Relaxed structures from a DFT study of Th at the Σ7 (321)[-111] symmetric tilt grain boundary in fcc Ir

They can include metastable forms and reference structures, such as a clean host or a free molecule. Learned potentials proposed many of the starting structures, and made any amorphous part.

A periodic cell (Ir143Th), relaxed in r2SCAN with the first 24 atoms held:
144
Lattice="8.8796 -4.1531 0 2.2199 8.3061 0 0 0 25.2326" pbc="T T T"
Ir 6.044 -2.515 0.535
Ir 3.824 1.638 0.535
Ir 1.605 5.791 0.535
Ir 3.997 -0.877 0.887
Ir 1.778 3.276 0.887
Ir 8.437 3.276 0.887
Ir 1.645 0.376 1.403
Ir 8.305 0.376 1.403
Ir 6.084 4.529 1.403
Ir 8.294 -2.226 1.959
Ir 6.074 1.927 1.959
Ir 3.854 6.08 1.959
Ir 4.964 -2.226 23.273
Ir 2.744 1.927 23.273
Ir 9.404 1.927 23.273
Ir 4.974 0.376 23.83
Ir 2.755 4.529 23.83
Ir 9.414 4.529 23.83
Ir 7.328 -0.877 24.346
Ir 5.107 3.276 24.346
Ir 2.888 7.429 24.346
Ir 0.495 1.638 24.697
Ir 7.154 1.638 24.697
Ir 4.934 5.791 24.697
Ir 6.112 -0.739 2.457
Ir 3.892 3.414 2.46
Ir 10.551 3.413 2.455
Ir 3.879 0.729 2.965
Ir 1.662 4.882 2.969
Ir 8.318 4.883 2.965
Ir 1.662 2.217 3.457
Ir 8.321 2.217 3.455
Ir 6.101 6.369 3.461
Ir 1.671 -0.45 3.983
Ir 8.336 -0.444 3.977
Ir 6.112 3.709 3.982
Ir 8.331 -3.119 4.484
Ir 6.11 1.034 4.487
Ir 3.891 5.182 4.498
Ir 6.119 -1.646 5.018
Ir 3.901 2.513 5.019
Ir 10.558 2.514 5.013
Ir 3.904 -0.164 5.531
Ir 1.683 3.987 5.537
Ir 8.339 3.987 5.524
Ir 1.668 1.324 6.011
Ir 8.329 1.324 6.002
Ir 6.111 5.472 6.013
Ir 8.349 -1.342 6.545
Ir 3.911 6.981 6.534
Ir 6.125 2.818 6.557
Ir 6.121 0.146 7.031
Ir 10.559 4.307 7.035
Ir 3.895 4.309 7.058
Ir 6.117 -2.531 7.541
Ir 3.886 1.594 7.522
Ir 1.679 5.791 7.53
Ir 3.909 -1.07 8.086
Ir 1.698 3.109 8.089
Ir 8.346 3.108 8.077
Ir 8.312 0.43 8.548
Ir 1.691 0.435 8.592
Ir 6.113 4.586 8.604
Ir 8.367 -2.224 9.094
Ir 6.121 1.911 9.088
Ir 3.922 6.084 9.127
Ir 6.169 -0.75 9.592
Ir 3.929 3.38 9.592
Ir 10.583 3.41 9.602
Ir 1.632 4.924 10.049
Ir 3.913 0.7 10.088
Ir 8.355 4.899 10.107
Ir 8.352 2.201 10.605
Ir 6.175 6.361 10.645
Ir 1.736 2.248 10.678
Ir 6.216 3.701 11.14
Ir 1.696 -0.372 11.179
Ir 8.408 -0.399 11.185
Ir 8.293 -3.159 11.622
Ir 6.106 0.877 11.646
Ir 10.462 2.648 12.05
Th 3.711 4.952 11.996
Ir 6.2 -1.64 12.065
Ir 4.002 2.278 12.104
Ir 9.484 -1.602 13.186
Ir 7.296 2.512 13.165
Ir 5.174 6.836 13.16
Ir 7.092 5.043 13.478
Ir 9.38 0.93 13.572
Ir 2.644 0.968 13.677
Ir 5.098 -0.32 14.02
Ir 9.43 3.796 14.089
Ir 2.753 3.628 14.23
Ir 7.228 -1.906 14.591
Ir 5.029 2.241 14.6
Ir 2.769 6.418 14.558
Ir 0.514 0.75 15.142
Ir 7.222 0.756 15.119
Ir 4.982 4.931 15.085
Ir 7.207 3.45 15.599
Ir 2.762 -0.724 15.656
Ir 9.404 -0.734 15.655
Ir 4.983 -2.197 16.099
Ir 9.444 1.955 16.114
Ir 2.768 1.9 16.21
Ir 4.998 0.458 16.645
Ir 2.765 4.622 16.664
Ir 9.411 4.618 16.655
Ir 4.993 3.146 17.142
Ir 7.2 -1.029 17.155
Ir 2.777 7.279 17.171
Ir 0.537 1.644 17.706
Ir 7.207 1.657 17.676
Ir 4.978 5.803 17.697
Ir 2.769 0.161 18.214
Ir 9.423 0.179 18.191
Ir 7.198 4.326 18.184
Ir 4.995 -1.32 18.673
Ir 2.776 2.841 18.695
Ir 9.436 2.838 18.672
Ir 7.196 -2.815 19.222
Ir 4.986 1.342 19.216
Ir 2.759 5.489 19.229
Ir 0.551 -0.155 19.713
Ir 7.213 -0.146 19.698
Ir 4.992 3.999 19.71
Ir 9.431 -1.626 20.216
Ir 7.214 2.527 20.205
Ir 4.993 6.67 20.22
Ir 2.771 1.045 20.745
Ir 9.428 1.047 20.742
Ir 7.205 5.197 20.741
Ir 4.994 -0.438 21.247
Ir 2.772 3.718 21.26
Ir 9.432 3.717 21.251
Ir 7.204 -1.928 21.773
Ir 4.984 2.221 21.774
Ir 2.761 6.378 21.782
Ir 0.545 0.738 22.265
Ir 7.202 0.738 22.264
Ir 4.984 4.885 22.27
Ir 2.779 -0.739 22.772
Ir 9.436 -0.735 22.774
Ir 7.217 3.416 22.771

A periodic cell (Ir143Th), relaxed in r2SCAN with the first 24 atoms held:
144
Lattice="8.8796 -4.1531 0 2.2199 8.3061 0 0 0 25.2326" pbc="T T T"
Ir 6.044 -2.515 0.535
Ir 3.824 1.638 0.535
Ir 1.605 5.791 0.535
Ir 3.997 -0.877 0.887
Ir 1.778 3.276 0.887
Ir 8.437 3.276 0.887
Ir 1.645 0.376 1.403
Ir 8.305 0.376 1.403
Ir 6.084 4.529 1.403
Ir 8.294 -2.226 1.959
Ir 6.074 1.927 1.959
Ir 3.854 6.08 1.959
Ir 4.964 -2.226 23.273
Ir 2.744 1.927 23.273
Ir 9.404 1.927 23.273
Ir 4.974 0.376 23.83
Ir 2.755 4.529 23.83
Ir 9.414 4.529 23.83
Ir 7.328 -0.877 24.346
Ir 5.107 3.276 24.346
Ir 2.888 7.429 24.346
Ir 0.495 1.638 24.697
Ir 7.154 1.638 24.697
Ir 4.934 5.791 24.697
Ir 6.104 -0.73 2.46
Ir 3.883 3.422 2.462
Ir 10.545 3.424 2.456
Ir 3.872 0.743 2.967
Ir 1.651 4.899 2.97
Ir 8.309 4.899 2.963
Ir 1.649 2.234 3.463
Ir 8.306 2.231 3.459
Ir 6.089 6.386 3.462
Ir 1.655 -0.423 3.98
Ir 8.315 -0.425 3.985
Ir 6.093 3.724 3.991
Ir 8.312 -3.088 4.49
Ir 6.087 1.055 4.498
Ir 3.87 5.209 4.488
Ir 6.096 -1.607 5.025
Ir 3.876 2.54 5.023
Ir 10.541 2.549 5.019
Ir 3.875 -0.131 5.527
Ir 1.652 4.02 5.532
Ir 8.311 4.034 5.516
Ir 1.64 1.359 6.02
Ir 8.301 1.371 5.985
Ir 6.079 5.509 6.016
Ir 8.31 -1.29 6.572
Ir 6.102 2.853 6.567
Ir 3.874 7.01 6.553
Ir 3.867 4.343 7.045
Ir 10.52 4.338 7.026
Ir 6.082 0.197 7.067
Ir 6.078 -2.463 7.547
Ir 3.865 1.672 7.547
Ir 1.634 5.833 7.535
Ir 3.83 -1.002 8.064
Ir 1.636 3.154 8.091
Ir 8.315 3.165 8.054
Ir 1.628 0.491 8.595
Ir 8.294 0.495 8.576
Ir 6.079 4.634 8.592
Ir 8.299 -2.164 9.126
Ir 3.88 6.147 9.095
Ir 6.114 1.974 9.157
Ir 3.876 3.452 9.61
Ir 10.552 3.483 9.615
Ir 6.029 -0.683 9.655
Ir 1.676 4.945 10.05
Ir 3.835 0.782 10.092
Ir 8.296 4.995 10.08
Ir 1.651 2.256 10.611
Ir 8.353 2.442 10.588
Ir 6.057 6.402 10.631
Ir 1.684 -0.337 11.242
Ir 6.094 3.797 11.217
Th 8.249 -0.128 11.521
Ir 3.763 5.103 11.667
Ir 8.159 -3.279 11.761
Ir 5.587 0.786 11.976
Ir 6.023 -1.748 12.102
Ir 10.597 2.503 12.053
Ir 3.83 2.619 12.059
Ir 7.296 2.428 13.099
Ir 0.75 2.439 13.222
Ir 5.079 6.618 13.167
Ir 2.748 0.819 13.524
Ir 7.089 4.923 13.56
Ir 9.521 0.971 13.768
Ir 9.473 3.703 14.031
Ir 5.023 -0.488 14.139
Ir 2.855 3.756 14.096
Ir 5.05 2.152 14.535
Ir 7.304 -1.974 14.551
Ir 2.854 6.361 14.593
Ir 0.595 0.67 15.134
Ir 7.271 0.688 15.107
Ir 5.03 4.847 15.136
Ir 2.824 -0.792 15.636
Ir 7.247 3.352 15.609
Ir 9.472 -0.8 15.656
Ir 5.048 -2.281 16.129
Ir 2.822 1.89 16.11
Ir 9.463 1.91 16.208
Ir 9.466 4.555 16.635
Ir 5.037 0.402 16.657
Ir 2.811 4.559 16.662
Ir 7.253 -1.083 17.133
Ir 5.024 3.06 17.135
Ir 2.81 7.229 17.154
Ir 0.577 1.592 17.695
Ir 7.233 1.601 17.691
Ir 5.021 5.751 17.691
Ir 2.798 0.125 18.188
Ir 9.453 0.124 18.206
Ir 7.232 4.268 18.189
Ir 5.029 -1.362 18.672
Ir 2.805 2.791 18.672
Ir 9.462 2.801 18.693
Ir 7.228 -2.856 19.215
Ir 5.009 1.299 19.221
Ir 2.79 5.455 19.227
Ir 0.579 -0.189 19.708
Ir 7.235 -0.191 19.703
Ir 5.015 3.965 19.7
Ir 9.456 -1.662 20.21
Ir 7.235 2.492 20.213
Ir 5.018 6.646 20.21
Ir 2.787 1.018 20.74
Ir 9.448 1.021 20.746
Ir 7.228 5.171 20.734
Ir 5.01 -0.462 21.247
Ir 2.79 3.689 21.249
Ir 9.449 3.696 21.258
Ir 7.215 -1.95 21.772
Ir 4.995 2.204 21.776
Ir 2.777 6.357 21.778
Ir 0.554 0.722 22.265
Ir 7.211 0.723 22.263
Ir 4.993 4.875 22.262
Ir 2.784 -0.747 22.772
Ir 9.443 -0.749 22.77
Ir 7.223 3.406 22.771

A periodic cell (Ir143Th), relaxed in r2SCAN with the first 24 atoms held:
144
Lattice="8.8796 -4.1531 0 2.2199 8.3061 0 0 0 25.2326" pbc="T T T"
Ir 6.044 -2.515 0.535
Ir 3.824 1.638 0.535
Ir 1.605 5.791 0.535
Ir 3.997 -0.877 0.887
Ir 1.778 3.276 0.887
Ir 8.437 3.276 0.887
Ir 1.645 0.376 1.403
Ir 8.305 0.376 1.403
Ir 6.084 4.529 1.403
Ir 8.294 -2.226 1.959
Ir 6.074 1.927 1.959
Ir 3.854 6.08 1.959
Ir 4.964 -2.226 23.273
Ir 2.744 1.927 23.273
Ir 9.404 1.927 23.273
Ir 4.974 0.376 23.83
Ir 2.755 4.529 23.83
Ir 9.414 4.529 23.83
Ir 7.328 -0.877 24.346
Ir 5.107 3.276 24.346
Ir 2.888 7.429 24.346
Ir 0.495 1.638 24.697
Ir 7.154 1.638 24.697
Ir 4.934 5.791 24.697
Ir 6.116 -0.735 2.46
Ir 3.896 3.419 2.465
Ir 10.555 3.42 2.457
Ir 3.883 0.738 2.97
Ir 1.666 4.886 2.967
Ir 8.327 4.889 2.969
Ir 1.666 2.221 3.459
Ir 8.328 2.221 3.46
Ir 6.107 6.376 3.454
Ir 1.682 -0.433 3.981
Ir 8.339 -0.438 3.987
Ir 6.123 3.711 3.984
Ir 8.344 -3.107 4.498
Ir 6.12 1.042 4.494
Ir 3.908 5.198 4.497
Ir 6.133 -1.624 5.018
Ir 3.911 2.518 5.026
Ir 10.571 2.531 5.015
Ir 3.91 -0.15 5.534
Ir 1.697 4.014 5.496
Ir 8.355 3.997 5.527
Ir 1.684 1.338 6.023
Ir 8.343 1.337 6.019
Ir 6.134 5.495 6.006
Ir 3.921 6.961 6.528
Ir 8.365 -1.311 6.561
Ir 6.141 2.835 6.564
Ir 3.913 4.313 7.04
Ir 10.579 4.328 7.047
Ir 6.137 0.17 7.051
Ir 6.111 -2.509 7.524
Ir 1.696 5.804 7.533
Ir 3.904 1.651 7.565
Ir 3.924 -1.018 8.089
Ir 1.719 3.134 8.069
Ir 8.369 3.132 8.084
Ir 1.706 0.442 8.587
Ir 8.376 0.455 8.605
Ir 6.18 4.636 8.577
Ir 8.353 -2.203 9.101
Ir 6.168 1.947 9.133
Ir 3.935 6.087 9.086
Ir 6.183 -0.743 9.611
Ir 4.019 3.442 9.584
Ir 10.608 3.484 9.626
Ir 3.984 0.735 10.093
Ir 8.369 4.924 10.1
Ir 1.679 4.992 10.066
Ir 8.38 2.271 10.645
Ir 6.168 6.399 10.645
Th 1.756 2.266 10.954
Ir 1.709 -0.551 11.153
Ir 8.324 -0.295 11.218
Ir 6.216 3.837 11.18
Ir 6.03 0.84 11.73
Ir 3.774 4.981 11.728
Ir 8.124 -3.353 11.79
Ir 6.177 -1.652 12.082
Ir 10.612 2.475 12.093
Ir 4.204 2.529 12.178
Ir 7.242 2.513 13.167
Ir 5.038 6.662 13.174
Ir 9.282 -1.63 13.286
Ir 7.096 5.04 13.533
Ir 2.675 0.942 13.587
Ir 9.297 0.896 13.565
Ir 4.981 -0.384 14.022
Ir 2.749 3.723 13.986
Ir 9.439 3.747 14.058
Ir 2.767 6.358 14.585
Ir 7.12 -1.956 14.652
Ir 4.998 2.204 14.651
Ir 0.511 0.723 15.142
Ir 7.176 0.729 15.123
Ir 4.946 4.875 15.103
Ir 2.728 -0.761 15.62
Ir 7.195 3.406 15.612
Ir 9.4 -0.735 15.67
Ir 4.936 -2.231 16.129
Ir 2.739 1.925 16.118
Ir 9.41 1.924 16.13
Ir 4.955 0.429 16.646
Ir 2.739 4.585 16.636
Ir 9.396 4.582 16.657
Ir 7.171 -1.048 17.159
Ir 4.968 3.109 17.152
Ir 2.746 7.248 17.151
Ir 0.518 1.628 17.689
Ir 7.18 1.629 17.685
Ir 4.951 5.776 17.686
Ir 2.743 0.15 18.188
Ir 9.403 0.154 18.201
Ir 7.18 4.304 18.187
Ir 4.973 -1.338 18.679
Ir 2.76 2.816 18.672
Ir 9.418 2.815 18.682
Ir 7.18 -2.833 19.218
Ir 4.963 1.32 19.213
Ir 2.74 5.468 19.218
Ir 0.537 -0.168 19.701
Ir 7.197 -0.165 19.706
Ir 4.976 3.987 19.703
Ir 9.422 -1.644 20.21
Ir 7.2 2.51 20.208
Ir 4.98 6.662 20.206
Ir 2.757 1.033 20.739
Ir 9.414 1.03 20.747
Ir 7.195 5.184 20.742
Ir 4.982 -0.446 21.247
Ir 9.423 3.705 21.25
Ir 2.764 3.705 21.251
Ir 7.196 -1.939 21.772
Ir 4.975 2.214 21.77
Ir 2.755 6.365 21.77
Ir 0.537 0.729 22.265
Ir 7.195 0.73 22.268
Ir 4.975 4.884 22.267
Ir 2.772 -0.743 22.768
Ir 9.432 -0.743 22.773
Ir 7.211 3.412 22.771

A periodic cell (Ir143Th), relaxed in r2SCAN with the first 24 atoms held:
144
Lattice="8.8796 -4.1531 0 2.2199 8.3061 0 0 0 25.2326" pbc="T T T"
Ir 6.044 -2.515 0.535
Ir 3.824 1.638 0.535
Ir 1.605 5.791 0.535
Ir 3.997 -0.877 0.887
Ir 1.778 3.276 0.887
Ir 8.437 3.276 0.887
Ir 1.645 0.376 1.403
Ir 8.305 0.376 1.403
Ir 6.084 4.529 1.403
Ir 8.294 -2.226 1.959
Ir 6.074 1.927 1.959
Ir 3.854 6.08 1.959
Ir 4.964 -2.226 23.273
Ir 2.744 1.927 23.273
Ir 9.404 1.927 23.273
Ir 4.974 0.376 23.83
Ir 2.755 4.529 23.83
Ir 9.414 4.529 23.83
Ir 7.328 -0.877 24.346
Ir 5.107 3.276 24.346
Ir 2.888 7.429 24.346
Ir 0.495 1.638 24.697
Ir 7.154 1.638 24.697
Ir 4.934 5.791 24.697
Ir 6.109 -0.741 2.459
Ir 3.892 3.413 2.458
Ir 10.552 3.413 2.457
Ir 3.881 0.729 2.966
Ir 1.661 4.885 2.963
Ir 8.318 4.885 2.963
Ir 1.661 2.212 3.452
Ir 8.319 2.216 3.456
Ir 6.098 6.368 3.458
Ir 1.676 -0.447 3.981
Ir 8.333 -0.442 3.97
Ir 6.112 3.71 3.981
Ir 8.327 -3.124 4.486
Ir 6.11 1.033 4.489
Ir 3.888 5.187 4.487
Ir 6.116 -1.643 5.018
Ir 3.896 2.512 5.016
Ir 10.557 2.511 5.01
Ir 3.896 -0.172 5.527
Ir 1.678 3.989 5.516
Ir 8.333 3.987 5.52
Ir 1.672 1.326 6.006
Ir 8.328 1.323 6.012
Ir 6.106 5.475 6.011
Ir 8.343 -1.334 6.531
Ir 6.126 2.819 6.548
Ir 3.908 6.969 6.562
Ir 6.119 0.143 7.033
Ir 3.892 4.307 7.037
Ir 10.557 4.311 7.002
Ir 6.11 -2.526 7.542
Ir 3.897 1.614 7.526
Ir 1.671 5.788 7.526
Ir 1.684 3.077 8.044
Ir 3.908 -1.056 8.092
Ir 8.337 3.108 8.076
Ir 1.687 0.432 8.582
Ir 8.35 0.434 8.578
Ir 6.117 4.587 8.581
Ir 8.344 -2.225 9.06
Ir 6.085 1.904 9.061
Ir 3.9 6.081 9.118
Ir 6.138 -0.744 9.615
Ir 3.91 3.383 9.58
Ir 10.546 3.432 9.568
Ir 1.709 4.864 10.031
Ir 3.932 0.746 10.107
Ir 8.352 4.875 10.109
Ir 1.698 2.229 10.628
Ir 8.28 2.2 10.59
Ir 6.154 6.359 10.657
Ir 8.4 -0.367 11.194
Ir 1.796 -0.346 11.18
Ir 6.19 3.714 11.185
Ir 8.275 -3.105 11.544
Ir 3.945 5.017 11.624
Ir 6.027 0.889 11.701
Ir 6.176 -1.638 12.075
Ir 3.955 2.514 12.062
Th 1.769 6.619 12.284
Ir 0.682 2.421 13.168
Ir 7.294 2.528 13.18
Ir 5.032 6.682 13.189
Ir 9.064 0.679 13.526
Ir 7.084 5.057 13.514
Ir 2.716 0.9 13.559
Ir 5.037 -0.373 14.035
Ir 2.779 3.86 14
Ir 9.366 3.876 14.173
Ir 7.272 -1.877 14.59
Ir 4.981 2.249 14.575
Ir 2.899 6.381 14.813
Ir 0.55 0.72 15.126
Ir 4.998 4.89 15.12
Ir 7.141 0.79 15.178
Ir 2.828 -0.705 15.644
Ir 9.454 -0.744 15.637
Ir 7.194 3.439 15.631
Ir 5.016 -2.203 16.106
Ir 2.78 1.945 16.131
Ir 9.448 1.939 16.111
Ir 4.985 0.462 16.659
Ir 2.764 4.574 16.671
Ir 9.44 4.62 16.691
Ir 7.219 -1.018 17.153
Ir 4.992 3.124 17.157
Ir 2.776 7.301 17.219
Ir 0.553 1.651 17.703
Ir 7.213 1.659 17.696
Ir 4.996 5.799 17.694
Ir 2.767 0.173 18.207
Ir 9.431 0.166 18.193
Ir 7.209 4.324 18.194
Ir 5.004 -1.317 18.675
Ir 2.781 2.825 18.696
Ir 9.441 2.838 18.692
Ir 7.204 -2.811 19.23
Ir 4.986 1.338 19.226
Ir 2.768 5.484 19.227
Ir 0.556 -0.149 19.735
Ir 7.218 -0.15 19.704
Ir 4.999 4.002 19.708
Ir 9.438 -1.632 20.221
Ir 7.22 2.527 20.216
Ir 5.002 6.677 20.212
Ir 9.432 1.043 20.741
Ir 7.212 5.201 20.745
Ir 2.774 1.038 20.755
Ir 4.998 -0.438 21.252
Ir 2.777 3.714 21.255
Ir 9.434 3.716 21.255
Ir 7.206 -1.928 21.779
Ir 4.988 2.222 21.776
Ir 2.767 6.373 21.78
Ir 0.545 0.737 22.277
Ir 7.207 0.737 22.265
Ir 4.987 4.888 22.267
Ir 2.78 -0.738 22.776
Ir 9.439 -0.737 22.775
Ir 7.217 3.417 22.777

A periodic cell (Ir143Th), relaxed in r2SCAN with the first 24 atoms held:
144
Lattice="8.8796 -4.1531 0 2.2199 8.3061 0 0 0 25.2326" pbc="T T T"
Ir 6.044 -2.515 0.535
Ir 3.824 1.638 0.535
Ir 1.605 5.791 0.535
Ir 3.997 -0.877 0.887
Ir 1.778 3.276 0.887
Ir 8.437 3.276 0.887
Ir 1.645 0.376 1.403
Ir 8.305 0.376 1.403
Ir 6.084 4.529 1.403
Ir 8.294 -2.226 1.959
Ir 6.074 1.927 1.959
Ir 3.854 6.08 1.959
Ir 4.964 -2.226 23.273
Ir 2.744 1.927 23.273
Ir 9.404 1.927 23.273
Ir 4.974 0.376 23.83
Ir 2.755 4.529 23.83
Ir 9.414 4.529 23.83
Ir 7.328 -0.877 24.346
Ir 5.107 3.276 24.346
Ir 2.888 7.429 24.346
Ir 0.495 1.638 24.697
Ir 7.154 1.638 24.697
Ir 4.934 5.791 24.697
Ir 6.112 -0.745 2.46
Ir 3.892 3.407 2.465
Ir 10.549 3.404 2.471
Ir 3.877 0.721 2.967
Ir 1.658 4.873 2.972
Ir 8.318 4.878 2.973
Ir 1.659 2.208 3.457
Ir 8.315 2.206 3.464
Ir 6.099 6.355 3.46
Ir 1.678 -0.453 3.989
Ir 8.335 -0.453 3.99
Ir 6.114 3.696 3.988
Ir 8.329 -3.126 4.498
Ir 6.109 1.022 4.49
Ir 3.887 5.17 4.493
Ir 6.121 -1.657 5.024
Ir 3.897 2.494 5.024
Ir 10.558 2.51 5.002
Ir 3.905 -0.179 5.532
Ir 1.676 3.972 5.545
Ir 8.339 3.971 5.54
Ir 1.664 1.286 6.002
Ir 8.326 1.305 6.032
Ir 6.107 5.455 6.017
Ir 8.351 -1.35 6.562
Ir 6.128 2.796 6.565
Ir 3.899 6.937 6.556
Ir 6.092 0.126 7.038
Ir 3.882 4.281 7.049
Ir 10.552 4.29 7.064
Ir 3.893 1.601 7.546
Ir 6.114 -2.538 7.555
Ir 1.668 5.765 7.552
Ir 3.914 -1.058 8.068
Ir 1.695 3.069 8.086
Ir 8.358 3.077 8.105
Ir 1.676 0.396 8.58
Ir 8.327 0.428 8.592
Ir 6.125 4.562 8.588
Ir 8.338 -2.21 9.118
Ir 6.167 1.884 9.127
Ir 3.919 6.036 9.058
Ir 6.1 -0.756 9.615
Ir 3.983 3.338 9.569
Ir 10.567 3.406 9.637
Ir 3.892 0.701 10.12
Ir 8.331 4.875 10.106
Th 1.706 4.732 10.548
Ir 6.138 6.342 10.646
Ir 1.652 1.992 10.724
Ir 8.311 2.262 10.694
Ir 1.735 -0.586 11.107
Ir 6.157 3.741 11.196
Ir 8.198 -0.451 11.254
Ir 8.197 -3.182 11.674
Ir 5.973 0.867 11.726
Ir 4.051 5.068 11.829
Ir 6.101 -1.671 12.095
Ir 3.95 2.508 12.055
Ir 10.707 2.708 12.246
Ir 9.501 -1.606 13.174
Ir 7.25 2.538 13.18
Ir 5.091 6.813 13.223
Ir 9.322 0.947 13.53
Ir 7.075 5.051 13.54
Ir 2.722 1.027 13.645
Ir 5.036 -0.321 14.046
Ir 2.812 3.832 13.997
Ir 9.389 3.817 14.104
Ir 7.243 -1.884 14.591
Ir 5.002 2.267 14.587
Ir 2.827 6.43 14.63
Ir 0.536 0.779 15.111
Ir 7.211 0.776 15.118
Ir 4.981 4.944 15.116
Ir 9.433 -0.689 15.603
Ir 7.2 3.451 15.624
Ir 2.775 -0.684 15.652
Ir 4.997 -2.185 16.107
Ir 2.77 1.974 16.143
Ir 9.443 1.97 16.116
Ir 4.995 0.478 16.645
Ir 2.762 4.626 16.635
Ir 9.428 4.635 16.646
Ir 7.212 -1.007 17.142
Ir 4.988 3.15 17.144
Ir 2.776 7.304 17.152
Ir 0.542 1.67 17.684
Ir 7.207 1.665 17.683
Ir 4.987 5.817 17.687
Ir 2.769 0.19 18.198
Ir 9.426 0.188 18.185
Ir 7.205 4.337 18.185
Ir 5.002 -1.304 18.668
Ir 2.776 2.85 18.674
Ir 9.441 2.853 18.67
Ir 7.202 -2.802 19.216
Ir 4.986 1.352 19.215
Ir 2.763 5.5 19.212
Ir 0.556 -0.137 19.704
Ir 7.216 -0.139 19.697
Ir 4.993 4.012 19.7
Ir 9.436 -1.618 20.207
Ir 7.217 2.534 20.207
Ir 4.998 6.688 20.205
Ir 2.771 1.055 20.744
Ir 9.431 1.053 20.737
Ir 7.21 5.206 20.737
Ir 4.996 -0.431 21.245
Ir 9.434 3.724 21.245
Ir 2.774 3.725 21.252
Ir 7.204 -1.923 21.774
Ir 4.985 2.23 21.772
Ir 2.765 6.382 21.769
Ir 0.544 0.742 22.266
Ir 7.204 0.741 22.263
Ir 4.986 4.895 22.264
Ir 2.778 -0.734 22.77
Ir 9.438 -0.733 22.769
Ir 7.218 3.419 22.77

A periodic cell (Ir143Th), relaxed in r2SCAN with the first 24 atoms held:
144
Lattice="8.8796 -4.1531 0 2.2199 8.3061 0 0 0 25.2326" pbc="T T T"
Ir 6.044 -2.515 0.535
Ir 3.824 1.638 0.535
Ir 1.605 5.791 0.535
Ir 3.997 -0.877 0.887
Ir 1.778 3.276 0.887
Ir 8.437 3.276 0.887
Ir 1.645 0.376 1.403
Ir 8.305 0.376 1.403
Ir 6.084 4.529 1.403
Ir 8.294 -2.226 1.959
Ir 6.074 1.927 1.959
Ir 3.854 6.08 1.959
Ir 4.964 -2.226 23.273
Ir 2.744 1.927 23.273
Ir 9.404 1.927 23.273
Ir 4.974 0.376 23.83
Ir 2.755 4.529 23.83
Ir 9.414 4.529 23.83
Ir 7.328 -0.877 24.346
Ir 5.107 3.276 24.346
Ir 2.888 7.429 24.346
Ir 0.495 1.638 24.697
Ir 7.154 1.638 24.697
Ir 4.934 5.791 24.697
Ir 6.109 -0.737 2.466
Ir 3.89 3.412 2.466
Ir 10.55 3.419 2.462
Ir 3.879 0.737 2.972
Ir 1.667 4.891 2.971
Ir 8.319 4.892 2.974
Ir 1.659 2.219 3.467
Ir 8.315 2.227 3.462
Ir 6.099 6.379 3.461
Ir 1.669 -0.436 3.99
Ir 8.34 -0.42 3.952
Ir 6.112 3.713 3.989
Ir 8.325 -3.106 4.499
Ir 6.104 1.046 4.503
Ir 3.891 5.196 4.494
Ir 6.11 -1.622 5.03
Ir 3.895 2.523 5.038
Ir 10.549 2.497 5.003
Ir 3.897 -0.149 5.543
Ir 1.677 3.999 5.537
Ir 8.338 4.004 5.532
Ir 1.654 1.337 6.038
Ir 8.32 1.344 6.023
Ir 6.074 5.487 6.002
Ir 8.342 -1.301 6.535
Ir 6.126 2.842 6.577
Ir 3.9 6.985 6.566
Ir 3.918 4.338 7.049
Ir 10.556 4.299 7.023
Ir 6.116 0.167 7.067
Ir 6.073 -2.506 7.54
Ir 3.894 1.646 7.569
Ir 1.664 5.803 7.56
Ir 3.909 -1.044 8.092
Ir 1.73 3.145 8.068
Ir 8.343 3.197 8.106
Ir 1.716 0.406 8.589
Ir 8.31 0.556 8.59
Ir 6.1 4.615 8.62
Ir 3.897 6.088 9.14
Ir 6.111 1.971 9.153
Th 8.345 -2.174 9.324
Ir 6.018 -0.644 9.649
Ir 3.906 3.436 9.641
Ir 10.556 3.335 9.656
Ir 3.854 0.779 10.169
Ir 1.649 4.849 10.171
Ir 8.24 4.878 10.201
Ir 8.362 2.267 10.664
Ir 6.109 6.396 10.68
Ir 1.781 2.271 10.774
Ir 1.676 -0.364 11.226
Ir 6.111 3.781 11.256
Ir 8.338 -0.209 11.403
Ir 3.785 5.044 11.726
Ir 5.942 0.867 11.795
Ir 8.202 -3.368 11.941
Ir 6.192 -1.635 12.085
Ir 3.99 2.544 12.128
Ir 10.616 2.45 12.111
Ir 9.51 -1.635 13.195
Ir 7.284 2.5 13.168
Ir 5.06 6.665 13.169
Ir 2.68 0.882 13.525
Ir 7.127 5.033 13.536
Ir 9.372 0.903 13.626
Ir 5.021 -0.397 14.042
Ir 9.44 3.706 14.09
Ir 2.814 3.758 14.06
Ir 7.247 -1.953 14.583
Ir 5.035 2.211 14.594
Ir 2.813 6.36 14.602
Ir 0.558 0.721 15.111
Ir 7.218 0.721 15.118
Ir 5.005 4.884 15.108
Ir 9.45 -0.76 15.639
Ir 2.789 -0.746 15.61
Ir 7.22 3.4 15.614
Ir 5.01 -2.231 16.111
Ir 2.789 1.918 16.113
Ir 9.447 1.914 16.144
Ir 4.999 0.43 16.632
Ir 2.785 4.582 16.643
Ir 9.436 4.581 16.642
Ir 7.222 -1.056 17.139
Ir 5.002 3.1 17.138
Ir 2.786 7.257 17.144
Ir 0.555 1.622 17.685
Ir 7.214 1.624 17.682
Ir 4.996 5.781 17.677
Ir 2.776 0.148 18.183
Ir 9.436 0.145 18.194
Ir 7.215 4.3 18.182
Ir 5.009 -1.339 18.665
Ir 2.788 2.812 18.671
Ir 9.448 2.814 18.675
Ir 7.21 -2.837 19.213
Ir 4.991 1.318 19.21
Ir 2.772 5.471 19.215
Ir 0.563 -0.171 19.7
Ir 7.223 -0.17 19.697
Ir 5.002 3.985 19.695
Ir 9.443 -1.649 20.206
Ir 7.223 2.509 20.204
Ir 5.004 6.66 20.202
Ir 2.776 1.029 20.737
Ir 9.436 1.031 20.74
Ir 7.216 5.184 20.737
Ir 5 -0.45 21.243
Ir 2.78 3.702 21.245
Ir 9.44 3.705 21.249
Ir 7.207 -1.94 21.771
Ir 4.988 2.213 21.769
Ir 2.768 6.365 21.773
Ir 0.548 0.729 22.264
Ir 7.207 0.73 22.262
Ir 4.986 4.882 22.263
Ir 2.78 -0.743 22.768
Ir 9.439 -0.745 22.767
Ir 7.22 3.411 22.768
